Relaxed point defects in PN5S3F2 (R3m)

Each is one defect in a periodic cell, named by the atoms that it adds and removes. Nearby atoms may have rearranged, and its site needn't be the most stable one. Unless it was free, the lattice is the bulk crystal's, which may come from another functional.

One interstitial Ag atom (AgF12N30P6S18, charge -1), loosely relaxed in r2SCAN+rVV10:
67
Lattice="0 0 -10.0539 9.386 5.419 -3.3513 0 -10.838 -3.3513" pbc="T T T"
F 7.368 -6.57 -15.594
S 5.765 -3.56 -14.151
S 8.167 -0.082 -12.956
S 4.281 -6.98 -12.614
F 8.975 -3.749 -12.258
N 5.6 -6.128 -12.206
N 8.073 -1.378 -11.972
N 8.205 1.275 -11.984
F 0.121 -8.412 -11.904
N 4.701 -2.675 -11.787
P 9.285 -2.334 -11.695
P 6.797 -6.911 -11.545
Ag 6.254 1.795 -11.299
N 3.417 -7.288 -11.206
S 3.817 -3.784 -10.991
S 5.146 -1.354 -10.95
F 1.349 -0.896 -10.569
S 3.396 -8.624 -10.401
F 7.292 -6.189 -10.27
N 0.259 -5.459 -10.289
N 2.563 -3.079 -10.257
N 3.857 -0.686 -10.255
F 9.275 -2.746 -10.2
P 2.588 -1.546 -9.917
N 4.771 2.363 -9.762
N 4.809 -4.3 -9.697
N 6.059 -1.941 -9.626
S 1.506 -5.796 -9.299
S 5.936 -3.403 -9.122
F 8.072 4.187 -9.043
N 1.336 -7.337 -8.829
S 5.566 1.462 -8.635
N 4.511 -7.961 -8.525
F 2.17 -1.307 -8.445
N 9.29 -0.002 -8.447
N 1.273 -4.922 -7.878
N 6.658 2.401 -7.887
S 0.152 -3.814 -7.762
F 7.886 -5.84 -7.654
S 4.031 -6.665 -7.608
S 8.005 -0.381 -7.54
N 4.428 1.117 -7.473
N 5.416 -5.963 -7.061
N 8.083 -1.931 -7.078
P 6.784 -6.706 -6.994
N 4.682 -2.69 -6.781
N 3.258 -7.271 -6.301
S 3.375 -8.887 -6.11
N 8.16 0.505 -6.104
S 3.662 -3.725 -6.047
S 5.217 -1.448 -5.88
N 2.36 -2.911 -5.556
F 1.547 -0.523 -5.586
N 4.011 -0.83 -5.008
P 2.587 -1.473 -4.947
N 6.19 -2.189 -4.673
N 4.449 -4.208 -4.599
S 5.584 1.831 -4.527
S 1.347 -5.598 -4.374
N 6.937 2.662 -4.187
F 0.347 -9.242 -3.996
N 1.376 -6.969 -3.52
F 2.056 -1.374 -3.495
P 0.123 -7.878 -3.307
N 1.347 -4.394 -3.133
N 4.913 1.444 -3.005
S 0.032 -4.085 -2.383

One interstitial Ag atom (AgF12N30P6S18, charge -3), loosely relaxed in r2SCAN+rVV10:
67
Lattice="0 0 -10.0539 9.386 5.419 -3.3513 0 -10.838 -3.3513" pbc="T T T"
F 7.193 -6.257 -15.374
N 4.898 -7.734 -13.729
S 8.073 -0.702 -12.949
S 4.114 -6.688 -12.691
N 8.27 -2.289 -12.591
F 0.067 -8.957 -12.365
F 7.715 -5.313 -11.989
N 3.195 -7.648 -11.782
P 6.785 -6.512 -11.673
N 5.301 -6.048 -11.73
N 4.761 -2.478 -11.654
N 8.292 0.276 -11.725
S 3.723 -3.435 -10.85
S 5.394 -1.244 -10.826
N 0.082 -5.967 -10.701
F 1.783 -0.122 -10.531
N 2.482 -2.541 -10.337
S 1.646 -5.969 -9.852
N 4.23 -0.501 -9.929
F 0.415 -9.645 -9.765
P 2.785 -1.09 -9.83
S 5.978 2.148 -9.667
N 6.363 -1.958 -9.639
N 4.547 -3.934 -9.457
Ag 9.277 2.147 -9.379
N 1.627 -7.505 -9.315
N 7.279 3.108 -9.217
P 0.318 -8.289 -8.998
S 5.936 -3.345 -9.035
N 1.565 -4.937 -8.659
F 2.204 -0.891 -8.402
N 5.418 1.728 -8.152
N 8.893 0.116 -8.045
S 4.33 -6.819 -7.88
F 8.996 -3.7 -7.911
S 3.852 1.835 -7.833
F 0.421 -8.904 -7.564
S 0.368 -5.262 -7.528
N 5.64 -6.014 -7.357
S 7.669 -0.251 -7.039
P 9.192 -2.566 -6.847
F 7.24 4.163 -6.838
P 6.794 -6.854 -6.696
N 4.248 -2.441 -6.744
N 7.838 -1.831 -6.617
N 3.393 -7.066 -6.462
S 3.323 -3.612 -6.082
S 3.359 -8.425 -5.712
S 4.798 -1.29 -5.734
N 7.862 0.687 -5.685
N 2.049 -2.834 -5.292
S 9.316 0.932 -5.079
N 3.529 -0.587 -4.973
N 4.759 2.55 -5.039
N 4.231 -4.337 -4.926
F 1.001 -0.627 -4.721
P 2.3 -1.46 -4.567
N 5.627 -2.036 -4.519
S 5.536 -3.611 -4.324
S 1.02 -5.592 -4.119
F 8.127 4.352 -4.057
S 5.526 1.59 -3.986
N 1.11 -7.2 -3.861
N 6.677 2.434 -3.225
F 2.195 -1.607 -3.02
N 1.168 -4.751 -2.705
N 4.384 1.315 -2.745

One interstitial Ag atom (AgF12N30P6S18, charge -2, atomic moments summing to 0.7 μB), loosely relaxed in r2SCAN+rVV10:
67
Lattice="0 0 -10.0539 9.386 5.419 -3.3513 0 -10.838 -3.3513" pbc="T T T"
S 5.829 -3.602 -14.156
S 8.042 -0.115 -12.779
S 4.23 -6.947 -12.524
F 9.18 -3.802 -12.338
F 7.429 4.267 -12.291
N 5.597 -6.112 -12.195
F 0.064 -8.517 -11.972
N 8.036 -1.562 -12.022
N 4.73 -2.654 -11.803
P 9.35 -2.367 -11.759
N 8.038 1.021 -11.563
Ag 6.109 1.964 -11.325
N 3.409 -7.236 -11.11
S 3.85 -3.77 -11.012
S 5.146 -1.323 -10.967
F 1.317 -0.922 -10.537
F 7.385 -6.186 -10.347
N 2.608 -3.063 -10.261
N 3.831 -0.644 -10.332
S 3.446 -8.542 -10.234
N 0.079 -5.33 -10.19
P 2.601 -1.531 -9.932
N 4.862 -4.306 -9.746
N 4.698 2.399 -9.691
N 6.008 -1.889 -9.606
S 1.429 -5.658 -9.332
S 5.96 -3.377 -9.155
F 8.054 4.176 -9.145
N 1.339 -7.222 -8.897
N 4.57 -7.87 -8.631
S 5.511 1.484 -8.592
F 2.228 -1.295 -8.446
N 9.344 -0.028 -8.436
P 6.808 3.926 -8.24
N 1.289 -4.802 -7.906
N 6.67 2.41 -7.905
F 7.868 -5.814 -7.703
S 0.079 -3.777 -7.701
S 3.998 -6.611 -7.646
S 8.023 -0.415 -7.587
N 4.423 1.166 -7.383
N 8.088 -1.98 -7.161
P 6.789 -6.71 -7.023
N 5.414 -5.986 -7.04
F 0.004 -8.229 -6.916
N 4.674 -2.724 -6.762
S 3.271 -8.928 -6.369
N 3.18 -7.26 -6.428
N 8.125 0.433 -6.128
S 3.668 -3.749 -5.995
S 5.245 -1.493 -5.864
S 9.359 1.274 -5.702
N 2.379 -2.925 -5.485
F 1.614 -0.529 -5.516
P 2.64 -1.494 -4.877
N 4.078 -0.887 -4.927
N 6.265 -2.247 -4.716
N 4.474 -4.211 -4.557
S 5.591 1.854 -4.571
S 1.372 -5.624 -4.314
N 6.972 2.664 -4.234
F 0.376 -9.268 -4.08
N 1.366 -7.003 -3.471
P 0.116 -7.928 -3.355
F 2.108 -1.388 -3.425
N 1.317 -4.431 -3.063
N 4.903 1.563 -3.073

One interstitial Ag atom (AgF12N30P6S18, atomic moments summing to 0.7 μB), loosely relaxed in r2SCAN+rVV10:
67
Lattice="0 0 -10.0539 9.386 5.419 -3.3513 0 -10.838 -3.3513" pbc="T T T"
F 7.456 -6.209 -15.478
F 9.29 -2.57 -15.004
S 5.76 -3.466 -14.094
N 4.597 -8.109 -13.448
N 9.384 -0.12 -13.314
S 4.138 -6.796 -12.613
F 7.9 -6.127 -12.57
S 7.994 -0.376 -12.49
F 9.309 -3.974 -12.22
N 5.435 -6.061 -11.989
N 8.023 -1.847 -11.854
P 6.781 -6.851 -11.794
N 4.447 -2.78 -11.767
P 9.374 -2.588 -11.555
N 3.325 -7.42 -11.232
N 8.052 0.705 -11.18
S 5.098 -1.488 -11.027
S 3.452 -3.716 -10.901
F 1.462 -0.45 -10.915
Ag 0.008 -3.321 -10.654
F 7.327 -6.58 -10.368
N 2.22 -2.777 -10.323
N 3.92 -0.642 -10.323
P 2.496 -1.237 -10.082
N 6.005 -2.107 -9.722
N 4.332 -4.162 -9.52
S 5.602 1.67 -9.371
S 1.385 -5.834 -9.146
S 5.64 -3.452 -9.065
N 6.873 2.46 -8.797
F 1.979 -0.829 -8.683
N 1.357 -7.342 -8.599
N 9.359 -0.179 -8.593
N 4.733 1.149 -7.979
N 1.334 -4.819 -7.789
S 4.264 -6.907 -7.681
F 7.861 -5.827 -7.681
S 7.951 -0.339 -7.749
S 3.578 1.98 -7.371
S 0.011 -4.249 -7.195
N 5.438 -6.071 -6.957
N 7.974 -1.799 -7.035
P 6.885 -6.633 -6.796
F 9.365 -3.889 -6.832
N 4.771 -2.654 -6.759
F 0.018 -8.5 -6.737
P 9.331 -2.381 -6.493
N 8.029 0.772 -6.506
N 3.35 -7.556 -6.392
S 9.362 1.675 -6.423
S 3.747 -3.717 -6.069
S 5.24 -1.369 -5.886
F 1.484 -0.618 -5.734
N 2.449 -2.926 -5.56
N 3.956 -0.682 -5.185
N 4.923 2.649 -5.085
P 2.589 -1.444 -5.049
N 4.557 -4.231 -4.642
N 6.091 -2.045 -4.551
S 1.38 -5.752 -4.392
S 5.939 1.721 -4.233
N 7.179 2.67 -3.699
N 1.308 -7.163 -3.586
F 2.073 -1.291 -3.594
N 1.359 -4.556 -3.24
N 5.098 1.29 -2.821
S 3.761 1.951 -2.379

One interstitial Ag atom (AgF12N30P6S18, charge +2, atomic moments summing to 0.8 μB), loosely relaxed in r2SCAN+rVV10:
67
Lattice="0 0 -10.0539 9.386 5.419 -3.3513 0 -10.838 -3.3513" pbc="T T T"
F 7.508 -6.203 -15.472
F 9.323 -2.539 -14.95
S 5.758 -3.463 -14.097
N 4.599 -8.085 -13.462
N 9.372 -0.009 -13.344
S 4.173 -6.771 -12.6
F 7.935 -6.146 -12.587
S 7.952 -0.282 -12.488
F 9.303 -3.886 -12.301
N 5.475 -6.065 -11.974
N 8.031 -1.755 -11.911
P 6.822 -6.865 -11.805
N 4.377 -2.822 -11.763
P 9.378 -2.521 -11.618
N 3.349 -7.403 -11.231
N 8.05 0.79 -11.182
S 5.065 -1.549 -11.018
S 3.395 -3.74 -10.877
F 1.469 -0.423 -10.934
Ag 0.007 -3.206 -10.459
N 2.143 -2.772 -10.32
N 3.916 -0.726 -10.258
P 2.455 -1.226 -10.063
N 6.014 -2.186 -9.757
N 4.238 -4.153 -9.484
S 5.593 1.686 -9.389
S 1.402 -5.746 -9.167
S 5.586 -3.495 -9.059
N 6.886 2.441 -8.82
N 1.357 -7.255 -8.677
F 1.922 -0.806 -8.683
N 9.347 -0.277 -8.632
N 4.739 1.163 -7.995
N 1.335 -4.762 -7.793
S 7.951 -0.44 -7.802
S 4.308 -6.953 -7.677
F 7.89 -5.831 -7.684
S 3.587 1.99 -7.375
S 0.017 -4.181 -7.209
N 7.988 -1.794 -6.962
F 7.39 4.205 -7.031
N 5.465 -6.134 -6.92
F 0.039 -8.421 -6.805
P 6.934 -6.633 -6.78
F 9.378 -3.888 -6.78
N 4.758 -2.643 -6.769
N 8.019 0.811 -6.604
N 3.363 -7.601 -6.418
P 9.346 -2.397 -6.429
S 9.357 1.508 -6.285
S 3.75 -3.716 -6.072
S 5.2 -1.359 -5.875
F 1.442 -0.648 -5.721
N 2.431 -2.956 -5.569
N 3.916 -0.7 -5.166
N 4.988 2.615 -5.084
P 2.549 -1.471 -5.043
N 4.546 -4.219 -4.643
N 6.076 -2.037 -4.555
S 1.362 -5.851 -4.458
S 5.981 1.694 -4.214
N 7.247 2.658 -3.687
N 1.314 -7.162 -3.552
F 2.025 -1.355 -3.588
N 1.322 -4.547 -3.313
N 5.156 1.292 -2.805
S 3.802 1.928 -2.374
